Relaxed surfaces of GaBe2Si2N5 (C2221)

Miller indices refer to the conventional cell with roughly a = 20.8 Å, b = 4.2 Å, c = 4.2 Å. A slab's termination, or an adsorbate's site, needn't be the most stable one. Unless it was free, the lattice is the bulk crystal's, which may come from another functional.

A (011) slab (28 Be, 14 Ga, 70 N and 28 Si atoms), relaxed in r2SCAN:
140
Lattice="5.8561 0 0 0 20.7771 0 0 0 22.7753" pbc="T T F"
N 0.014 3.837 6.896
N 2.929 3.834 6.879
N 2.913 16.868 6.886
N 2.963 8.359 7.032
N 0.014 12.264 6.986
N 5.825 16.798 7.038
N 5.817 20.692 7.026
N 0.018 8.356 7.109
N 2.919 12.265 7.073
Ga 1.487 15.8 7.058
Ga 4.322 15.777 7.06
N 2.902 20.698 7.113
Be 1.468 3.107 7.171
Si 4.402 3.122 7.176
Be 1.426 11.518 7.245
Si 1.525 7.626 7.266
Be 4.372 7.608 7.261
Si 4.426 11.551 7.264
Be 4.4 19.946 7.261
Si 1.401 19.964 7.282
Ga 2.935 5.137 8.296
Ga 5.849 5.155 8.293
Be 5.851 13.384 8.312
N 4.36 14.347 8.347
N 1.455 14.356 8.323
Be 5.845 0.974 8.415
N 4.384 1.941 8.43
N 1.47 6.33 8.374
Be 2.927 9.383 8.445
Si 2.9 13.382 8.391
Be 2.919 17.775 8.402
Si 2.922 0.99 8.468
N 1.475 1.97 8.492
N 4.386 6.375 8.462
Si 5.85 9.388 8.495
N 4.391 10.339 8.48
N 1.437 10.367 8.532
Si 5.83 17.769 8.454
N 1.439 18.723 8.471
N 4.393 18.76 8.513
N 2.944 -0.001 9.932
Si 1.452 2.992 9.918
Be 4.388 2.999 9.94
N 0.009 3.976 9.869
N 2.901 3.972 9.89
Si 4.382 7.343 9.934
N 5.819 8.364 9.933
Si 1.456 11.399 9.949
N 2.89 12.42 9.894
Ga 1.441 15.546 9.898
Ga 4.383 15.558 9.898
N 2.906 16.756 9.937
N 5.847 16.776 9.909
Be 1.452 7.361 9.972
N 2.939 8.349 9.957
Be 4.371 11.398 9.966
N 0.003 12.38 9.952
Be 1.458 19.764 9.977
Si 4.376 19.76 9.958
N 5.821 20.753 9.973
Be 2.913 0.996 11.388
Si 5.842 0.995 11.388
N 1.427 2.004 11.366
N 4.4 2.004 11.409
Ga 5.842 5.139 11.388
Ga 2.913 5.159 11.388
N 1.438 6.372 11.401
N 4.389 6.372 11.374
Si 2.913 9.358 11.388
Be 5.842 9.366 11.388
N 1.486 10.381 11.371
N 4.341 10.381 11.404
Be 2.913 13.389 11.388
Si 5.842 13.371 11.388
N 1.428 14.351 11.397
N 4.399 14.351 11.378
Si 2.913 17.73 11.388
Be 5.842 17.742 11.388
N 1.48 18.741 11.397
N 4.347 18.741 11.379
N 2.883 -0.001 12.844
Be 1.439 2.999 12.836
Si 1.445 7.343 12.841
Be 4.375 7.361 12.803
N 2.887 8.349 12.818
N 0.008 8.364 12.842
Be 1.455 11.398 12.809
Si 4.37 11.399 12.826
N 5.824 12.38 12.823
N 2.921 16.756 12.838
Si 1.451 19.76 12.817
Be 4.369 19.764 12.798
N 0.006 20.753 12.803
Si 4.375 2.992 12.857
N 2.926 3.972 12.885
N 5.818 3.976 12.907
N 2.937 12.42 12.881
Ga 4.385 15.546 12.878
Ga 1.444 15.558 12.877
N 5.836 16.776 12.866
N 4.39 10.367 14.243
Si 2.905 0.99 14.308
N 1.443 1.941 14.345
N 4.352 1.97 14.283
N 1.441 6.375 14.313
Be 2.9 9.383 14.33
Si 5.833 9.388 14.281
N 1.436 10.339 14.295
Si 5.853 17.769 14.321
N 4.388 18.723 14.305
N 1.434 18.76 14.262
Be 5.838 0.974 14.36
N 4.357 6.33 14.401
Si 2.927 13.382 14.384
N 1.467 14.347 14.428
Be 2.908 17.775 14.373
Ga 2.891 5.137 14.48
Ga 5.834 5.155 14.482
Be 5.832 13.384 14.463
N 4.372 14.356 14.452
Be 1.455 7.608 15.514
Si 4.302 7.626 15.509
Be 4.4 11.518 15.531
Si 1.401 11.551 15.511
Be 1.427 19.946 15.514
Si 4.426 19.964 15.494
Si 1.425 3.122 15.6
Be 4.359 3.107 15.604
N 2.864 8.359 15.743
N 5.809 8.356 15.666
N 2.908 12.265 15.702
Ga 1.505 15.777 15.715
Ga 4.34 15.8 15.717
N 0.002 16.798 15.737
N 0.01 20.692 15.75
N 2.925 20.698 15.662
N 5.813 12.264 15.79
N 2.897 3.834 15.896
N 5.813 3.837 15.88
N 2.914 16.868 15.889

A (510) slab (16 Be, 8 Ga, 40 N and 16 Si atoms), relaxed in r2SCAN:
80
Lattice="4.1374 0 0 0 14.672 0 0 0 24.501" pbc="T T F"
N 0.861 2.065 6.871
Ga 0.162 3.7 7.115
N 1.099 5.312 7.092
N 0.919 13.839 7.13
Be 0.157 0.604 7.185
N 0.942 8.123 7.193
N 0.946 10.982 7.25
Si 0.221 6.646 7.44
Be 0.141 12.483 7.369
Si 0.162 9.556 7.483
N 3.035 0.604 8.408
Ga 2.032 2.205 8.358
Si 2.003 13.87 8.396
N 3.036 12.42 8.536
N 3.094 3.822 8.644
Be 2.098 5.199 8.619
N 3.019 9.544 8.584
Si 2.044 11.025 8.592
N 3.127 6.675 8.651
Be 2.105 8.095 8.682
N 1.026 13.837 9.913
Ga 4.117 0.76 9.974
N 1.053 10.937 10.048
Be 4.119 12.432 10.002
N 1.033 2.368 10.087
Si 4.124 3.744 10.065
N 0.994 5.204 10.088
Si 4.136 6.628 10.139
N 1.029 8.049 10.118
Be 0.02 9.53 10.162
N 3.089 12.343 11.421
Be 2.06 2.299 11.508
N 3.124 3.759 11.521
Be 2.062 5.17 11.514
N 3.086 6.644 11.518
N 3.065 9.496 11.501
Si 2.061 10.947 11.487
Ga 2.058 13.958 11.48
N 3.106 0.88 11.612
Si 2.062 8.066 11.553
Si 4.131 3.718 12.948
N 1.037 10.905 12.889
Si 4.129 0.837 13.014
N 0.996 2.289 13
N 1.018 5.14 12.983
Be 4.13 6.615 12.987
N 1.055 8.026 12.98
Be 4.129 9.485 12.993
Ga 4.127 12.499 13.021
N 1.02 14.114 13.08
Be 2.089 2.255 14.339
N 3.098 3.736 14.383
Si 2.067 5.157 14.362
N 3.063 6.581 14.413
Si 2.055 8.041 14.436
N 3.101 9.417 14.414
N 3.122 0.848 14.453
Ga 2.048 11.025 14.527
Be 2.05 14.025 14.499
N 3.095 12.62 14.588
Be 0.036 3.69 15.819
N 1.058 5.109 15.85
Si 4.112 0.76 15.91
N 0.95 2.24 15.917
Be 0.029 6.586 15.882
N 1.025 7.963 15.857
N 0.968 14.037 15.965
Ga 4.101 9.58 16.143
N 0.966 11.18 16.093
Si 4.072 12.587 16.105
Si 2.23 2.228 17.018
Si 2.29 5.139 17.061
Be 2.21 13.973 17.132
N 3.014 0.803 17.251
N 3.011 3.661 17.308
Be 2.226 11.181 17.316
N 3.168 6.472 17.409
Ga 2.231 8.085 17.387
N 2.988 12.617 17.371
N 2.929 9.719 17.63

A (401) slab (16 Be, 8 Ga, 40 N and 16 Si atoms), relaxed in r2SCAN with the first 30 atoms held:
80
Lattice="4.1443 0 0 -2.0722 13.2814 0 0 0 26.6742" pbc="T T F"
Si 0 7.495 10.96
N 1.014 8.902 11.153
Ga 0 10.516 11.199
N 1.058 12.104 11.247
Be 2.072 0.241 11.449
N 3.113 1.683 11.661
Si 2.072 3.086 11.827
N 3.072 4.511 12.014
Si 2.072 5.936 12.202
N -1.031 7.339 12.368
Be 2.072 8.781 12.58
N -1.014 10.2 12.782
Ga 2.072 11.788 12.83
N 1.014 0.12 12.876
Si 0 1.528 13.068
N 1.031 2.934 13.232
Be 0 4.378 13.443
N 1.072 5.8 13.633
Be 0 7.222 13.823
N 1.031 8.666 14.033
Si 0 10.072 14.197
N 1.014 11.48 14.389
Ga 0 13.094 14.435
N 3.13 1.401 14.484
Be 2.072 2.819 14.685
N 3.113 4.261 14.897
Si 2.072 5.664 15.064
N -1.072 7.089 15.251
Si 2.072 8.514 15.438
N -1.031 9.917 15.604
N 0.987 0.669 7.216
Be 1.981 12.907 7.332
Be 0.177 2.056 7.624
N 0.973 3.488 7.627
N 1.08 6.316 7.77
Si 0.217 4.936 7.976
Ga 0.17 7.894 8.015
N 0.921 9.545 7.968
N 0.987 12.385 8.439
Be 0.163 10.849 8.463
Si 2.001 0.534 8.573
N 3.056 1.927 8.754
Si 2.083 3.355 8.95
N 3.08 4.786 9.087
Be 2.104 6.238 9.309
N -1.018 7.611 9.501
Ga 2.041 9.202 9.496
N -1.086 10.846 9.598
Si 2.079 12.249 9.882
N 1.026 0.369 10.017
Be 0.001 1.807 10.268
N 1.081 3.227 10.387
Be 0.028 4.65 10.668
N 1.035 6.084 10.766
Be 2.091 11.365 15.784
N -1.028 12.79 15.989
Ga -0.002 1.13 16.1
N 1.038 2.708 16.114
Si 0.006 4.104 16.334
N 1.032 5.512 16.448
Be 0.034 6.956 16.677
N 1.09 8.36 16.847
Be 0.035 9.737 17.086
N 0.98 11.243 17.257
Si -0.015 12.674 17.445
N 3.045 0.788 17.633
Ga 2.045 2.414 17.833
N 3.133 3.989 17.752
Be 2.155 5.39 18.028
N -0.987 6.823 18.142
Si 2.1 8.252 18.373
N -1.091 9.669 18.372
Si 2.256 11.086 18.385
Be 0.147 0.717 18.833
N -1.123 12.519 18.757
N 0.88 2.06 19.277
Ga 0.175 3.728 19.28
Si 0.292 6.723 19.317
N 1.103 5.275 19.456
N 1.108 8.075 19.686

A (111) slab (16 Be, 8 Ga, 40 N and 16 Si atoms), relaxed in r2SCAN with the first 32 atoms held:
80
Lattice="5.8561 0 0 1.4665 10.4912 0 0 0 25.0699" pbc="T T F"
Si 2.918 0.171 10.426
Be 5.846 0.167 10.425
N 4.364 1.158 10.54
N 1.472 1.151 10.589
Ga 2.918 4.316 11.01
Ga 5.846 4.337 11.013
N 1.465 5.54 11.162
N 4.372 5.534 11.202
Be 2.918 8.486 11.598
Si 5.846 8.481 11.597
N 4.408 9.473 11.711
N 1.429 9.466 11.762
Si 1.452 1.94 12.154
Be 4.38 1.937 12.153
N 2.896 2.91 12.301
N 5.864 2.913 12.28
Be 1.452 6.307 12.769
Si 4.38 6.304 12.769
N 2.941 7.291 12.926
N 5.819 7.296 12.89
Be 4.38 10.249 13.325
Si 1.452 10.254 13.325
N 1.432 0.75 13.439
N 4.395 0.743 13.489
Ga 2.913 3.928 13.912
Ga 5.842 3.907 13.909
N 1.439 5.126 14.102
N 4.388 5.131 14.062
Si 2.913 8.073 14.496
Be 5.842 8.077 14.497
N 1.475 9.065 14.61
N 4.352 9.058 14.661
Si 4.412 7.137 7.066
N 4.359 5.444 7.226
N 2.939 7.948 7.195
N 5.828 7.954 7.153
Be 1.412 7.251 7.268
N 1.482 1.473 7.666
N 4.391 1.467 7.737
Be 2.9 0.703 7.794
Si 5.893 0.719 7.818
Ga 2.78 4.603 7.835
Ga 5.942 4.598 7.84
N 1.431 5.922 8.308
Be 5.82 8.854 8.623
Si 2.95 8.855 8.664
N 1.473 9.79 8.778
N 4.368 9.842 8.859
Be 1.463 2.357 9.194
Si 4.372 2.364 9.228
N 2.936 3.353 9.287
N 5.815 3.35 9.308
Si 1.444 6.674 9.887
N 2.904 7.67 9.986
N 5.85 7.665 10.031
Be 4.364 6.862 10.206
Be 1.445 1.587 15.066
Si 4.377 1.57 15.07
N 2.924 2.513 15.201
N 5.828 2.512 15.222
Si 1.461 5.846 15.714
Be 4.372 5.876 15.712
N 5.863 6.84 15.798
N 2.891 6.874 15.763
Si 4.376 9.867 16.243
N 4.357 0.345 16.334
Be 1.45 9.858 16.3
N 1.45 0.312 16.395
N 4.37 4.669 16.838
Ga 2.92 3.552 17.049
Ga 5.834 3.572 17.046
N 1.458 4.703 16.958
Si 5.897 7.904 17.145
Be 2.896 7.881 17.164
N 4.395 8.605 17.42
N 1.481 8.594 17.495
Si 1.434 1.344 17.779
Be 4.369 1.319 17.789
N 5.818 1.992 18.147
N 2.912 1.982 18.167
